Relaxed surfaces of LiSi2N3 (Pbcn)

Miller indices refer to the conventional cell with roughly a = 9.2 Å, b = 5.3 Å, c = 4.8 Å. A slab's termination, or an adsorbate's site, needn't be the most stable one. Unless it was free, the lattice is the bulk crystal's, which may come from another functional.

A (110) slab (12 Li, 36 N and 24 Si atoms), relaxed in r2SCAN:
72
Lattice="4.7742 0 0 0 10.667 0 0 0 26.3916" pbc="T T F"
Li 1.468 1.938 6.909
Li 0.919 7.272 6.909
N 0.836 3.845 7.084
N 1.551 9.179 7.084
N 3.457 1.964 7.31
N 3.704 7.297 7.31
Si 4.064 3.469 7.449
Si 3.097 8.803 7.449
N 3.218 4.665 8.314
N 3.944 9.999 8.314
Si 1.485 4.438 8.54
Si 0.902 9.771 8.54
Si 3.25 0.916 8.606
Si 3.911 6.25 8.606
N 1.541 0.714 8.879
N 0.846 6.047 8.879
N 1.272 3.415 9.884
N 1.115 8.749 9.884
N 3.946 1.466 10.132
Si 0.906 1.793 10.105
N 3.216 6.799 10.132
Si 1.481 7.126 10.105
Li 3.386 3.57 10.26
Li 3.776 8.904 10.26
N 1.565 1.235 11.639
Li 1.101 4.424 11.633
N 0.822 6.569 11.639
Li 1.286 9.758 11.633
Si 3.292 0.912 11.676
Si 3.87 6.246 11.676
N 3.6 4.617 11.947
N 3.561 9.951 11.947
N 3.956 1.973 12.905
N 3.205 7.307 12.905
Si 0.906 1.76 13.173
Si 3.293 3.574 13.218
Si 1.482 7.093 13.173
Si 3.869 8.907 13.218
N 1.569 3.36 13.487
N 0.818 8.694 13.487
N 1.213 0.716 14.444
N 1.174 6.05 14.444
Si 0.904 4.421 14.716
Si 1.483 9.755 14.716
Li 3.489 0.909 14.759
N 3.952 4.098 14.753
Li 3.673 6.243 14.759
N 3.21 9.432 14.753
Li 0.999 1.763 16.132
Li 1.388 7.097 16.132
Si 3.293 3.541 16.287
N 1.558 3.868 16.259
Si 3.868 8.874 16.287
N 0.829 9.201 16.259
N 3.659 1.918 16.508
N 3.503 7.252 16.508
N 3.928 4.62 17.513
N 3.234 9.953 17.513
Si 0.863 4.417 17.785
Si 1.524 9.751 17.785
Si 3.872 0.896 17.851
Si 3.289 6.23 17.851
N 0.831 0.668 18.078
N 1.556 6.002 18.078
Si 1.677 1.864 18.942
Si 0.71 7.198 18.942
N 1.07 3.37 19.082
N 1.317 8.703 19.082
N 3.223 1.488 19.308
N 3.938 6.822 19.308
Li 3.855 3.395 19.483
Li 3.307 8.729 19.483

A (010) slab (8 Li, 24 N and 16 Si atoms), relaxed in r2SCAN:
48
Lattice="4.7742 0 0 0 9.2596 0 0 0 23.1911" pbc="T T F"
N 3.952 2.794 7.047
N 3.21 6.465 7.047
Li 1.194 0 7.241
Si 0.722 3.089 7.449
Si 1.665 6.17 7.449
N 3.581 0 7.518
N 1.194 4.63 7.69
Li 3.581 4.63 7.855
Si 3.339 1.554 8.034
Si 3.823 7.706 8.034
N 1.593 1.844 8.232
N 0.794 7.416 8.232
N 3.964 1.833 9.698
N 3.197 7.426 9.698
Si 0.905 1.53 9.849
Si 1.482 7.73 9.849
Li 1.194 4.63 9.87
N 3.581 4.63 10.108
N 1.194 0 10.434
Li 3.581 0 10.718
Si 3.309 3.09 10.715
Si 3.853 6.17 10.715
N 1.577 2.795 10.866
N 0.81 6.464 10.866
N 3.964 2.795 12.325
N 3.197 6.464 12.325
Li 1.194 0 12.473
Si 0.922 3.09 12.476
Si 1.465 6.17 12.476
N 3.581 0 12.758
N 1.194 4.63 13.083
Si 3.292 1.53 13.342
Li 3.581 4.63 13.321
Si 3.869 7.73 13.342
N 1.577 1.833 13.494
N 0.81 7.426 13.494
N 3.98 1.844 14.959
N 3.181 7.416 14.959
Si 0.952 1.554 15.157
Si 1.436 7.706 15.157
Li 1.194 4.63 15.336
N 3.581 4.63 15.501
N 1.194 0 15.673
Si 3.109 3.089 15.742
Si 4.052 6.17 15.742
Li 3.581 0 15.95
N 1.565 2.794 16.144
N 0.823 6.465 16.144

A (111) slab (16 Li, 48 N and 32 Si atoms), relaxed in r2SCAN:
96
Lattice="7.1302 0 0 3.1967 9.9153 0 0 0 27.9102" pbc="T T F"
Li 1.016 1.338 7.307
N 4.808 9.371 7.279
Li 3.233 6.217 7.728
N 9.496 7.969 7.852
N 2.085 2.932 8.081
Si 6.15 9.308 8.196
Si 3.517 9.064 8.363
Si 8.229 4.114 8.639
N 6.753 7.774 8.647
N 6.875 0.667 8.896
Si 8.415 7.357 8.939
N 8.595 5.637 9.001
N 4.792 5.656 8.964
N 3.549 0.628 9.097
N 6.768 3.485 9.328
Si 2.861 2.125 9.365
Si 5.225 4.157 9.369
Si 5.515 7.062 9.613
N 4.315 8.282 9.866
Li 5.2 0.13 9.995
Si 7.131 1.823 10.015
N 4.078 3.18 10.115
Li 2.991 5.189 10.362
N 8.732 7.966 10.599
N 1.628 1.982 10.668
Li 5.35 9.81 10.973
Li 7.299 4.932 11.091
N 6.256 6.741 11.177
Si 3.235 8.067 11.22
N 6.068 1.685 11.414
Si 4.83 2.872 11.696
Si 7.49 7.835 11.811
N 3.563 6.458 11.926
Si 1.953 2.692 12.228
N 5.5 4.318 12.237
N 1.704 4.354 12.211
Si 5.189 5.98 12.338
N 6.806 9.281 12.294
N 3.483 9.252 12.385
N 3.578 2.212 12.7
Si 6.794 0.833 12.763
Si 2.322 5.741 12.936
N 8.209 6.944 13.153
Si 3.905 0.602 13.366
N 0.886 1.932 13.405
Li 7.06 3.865 13.536
Li 5.015 8.766 13.631
N 5.524 6.651 13.919
N 5.54 0.728 13.991
Li 9.245 8.528 14.279
Li 4.004 3.514 14.374
N 3.048 5.447 14.505
Si 7.159 6.777 14.544
N 2.855 0.435 14.757
Si 1.612 1.638 14.975
Si 4.27 6.546 15.147
N 7.486 5.167 15.21
N 3.647 8.043 15.526
Si 5.875 1.399 15.572
N 7.454 8.013 15.616
N 2.23 3.025 15.699
N 5.563 3.061 15.673
Si 1.98 4.688 15.683
N 0.371 0.921 15.984
Si 6.771 9.459 16.099
Si 6.234 4.507 16.214
N 4.996 5.694 16.496
N 4.808 0.638 16.733
Si 3.895 9.228 16.69
Li 3.764 2.447 16.819
Li 8.91 7.485 16.937
N 2.305 5.397 17.242
N 5.528 9.328 17.311
Li 0.942 2.191 17.548
N 6.985 4.199 17.795
Si 3.933 5.556 17.895
Li 5.863 7.249 17.915
N 9.945 9.012 18.044
Si 5.548 0.317 18.297
Si 5.839 3.222 18.541
Si 8.203 5.254 18.545
N 4.296 3.894 18.582
N 7.515 6.751 18.813
N 2.469 1.742 18.909
N 6.272 1.723 18.946
Si 2.649 0.022 18.972
N 4.189 6.712 19.014
Si 2.834 3.265 19.271
N 7.508 9.52 19.263
Si 3.613 8.23 19.547
Si 8.111 7.986 19.714
N 1.848 4.447 19.83
N 4.765 9.326 20.058
Li 0.701 1.162 20.182
Li 2.918 6.041 20.603
N 9.453 7.923 20.631
